Relaxed structures: Pnnm NiSb2(101) on Pa-3 PdSb2(100)

1 cell of NiSb2(101) on 1 of PdSb2(100), with [010] along [010]; the film is strained by +3.2% and +0.8% in the plane and −1.2% along its normal. The learned potential PET-MAD placed the film on the substrate, for up to three pairs of terminations. DFT then relaxed up to 6 Å on each side of the interface, with the rest of the substrate held and the rest of the film rigid, and the same atoms of each slab alone.

The interface (8 Ni, 8 Pd and 32 Sb atoms), relaxed in r2SCAN+rVV10:
48
Lattice="6.4948 0 0 0 6.4948 0 0 0 36" pbc="T T F"
Sb 5.55 1.539 6.521
Sb 4.185 4.782 6.518
Pd 3.288 0.562 7.483
Pd 6.447 3.813 7.489
Sb 2.402 2.986 7.89
Sb 0.84 6.236 7.89
Sb 5.604 2.385 9.595
Sb 4.138 5.631 9.59
Pd 0.025 0.019 10.436
Pd 3.223 3.265 10.434
Sb 2.426 0.821 11.23
Sb 0.821 4.068 11.23
Sb 5.676 0.787 12.859
Sb 4.066 4.034 12.858
Pd 6.489 3.211 13.659
Pd 3.252 6.458 13.659
Sb 2.425 2.38 14.444
Sb 0.822 5.628 14.444
Sb 5.673 2.404 16.105
Sb 4.069 5.651 16.105
Pd 3.264 3.207 16.873
Pd 6.478 6.455 16.873
Sb 2.38 0.817 17.677
Sb 0.867 4.064 17.677
Sb 4.193 3.241 19.405
Sb 5.551 6.489 19.405
Ni 3.245 0.903 20.066
Ni 0.003 4.151 20.066
Sb 0.923 1.803 20.729
Sb 2.326 5.05 20.729
Sb 4.182 0.888 22.448
Sb 5.561 4.135 22.448
Ni 0.003 1.81 23.135
Ni 3.246 5.058 23.134
Sb 2.352 2.719 23.763
Sb 0.896 5.966 23.761
Sb 5.549 1.872 25.524
Sb 4.193 5.12 25.522
Ni 3.276 2.833 26.247
Ni 6.468 6.08 26.244
Sb 2.309 0.488 26.656
Sb 0.939 3.735 26.657
Sb 5.573 0.56 28.55
Sb 4.168 3.805 28.552
Ni 3.199 1.525 28.691
Ni 0.049 4.773 28.688
Sb 0.965 2.538 29.526
Sb 2.283 5.785 29.522

The strained slab of Pnnm NiSb2(101) alone (8 Ni and 16 Sb atoms), relaxed in r2SCAN+rVV10:
24
Lattice="6.4948 0 0 0 6.4948 0 0 0 23.04" pbc="T T F"
Sb 4.215 2.135 6.576
Sb 5.534 5.383 6.576
Ni 6.449 3.15 7.388
Ni 3.299 6.398 7.389
Sb 0.909 0.855 7.558
Sb 2.344 4.102 7.558
Sb 4.195 0.792 9.476
Sb 5.552 4.039 9.476
Ni 0.027 1.718 9.963
Ni 3.226 4.965 9.961
Sb 2.337 2.677 10.63
Sb 0.916 5.924 10.628
Sb 5.551 1.908 12.381
Sb 4.195 5.156 12.379
Ni 3.278 2.869 13.104
Ni 6.47 6.116 13.101
Sb 2.311 0.524 13.513
Sb 0.941 3.771 13.514
Sb 5.575 0.596 15.408
Sb 4.17 3.841 15.41
Ni 3.201 1.561 15.548
Ni 0.051 4.809 15.546
Sb 0.967 2.575 16.383
Sb 2.285 5.821 16.38
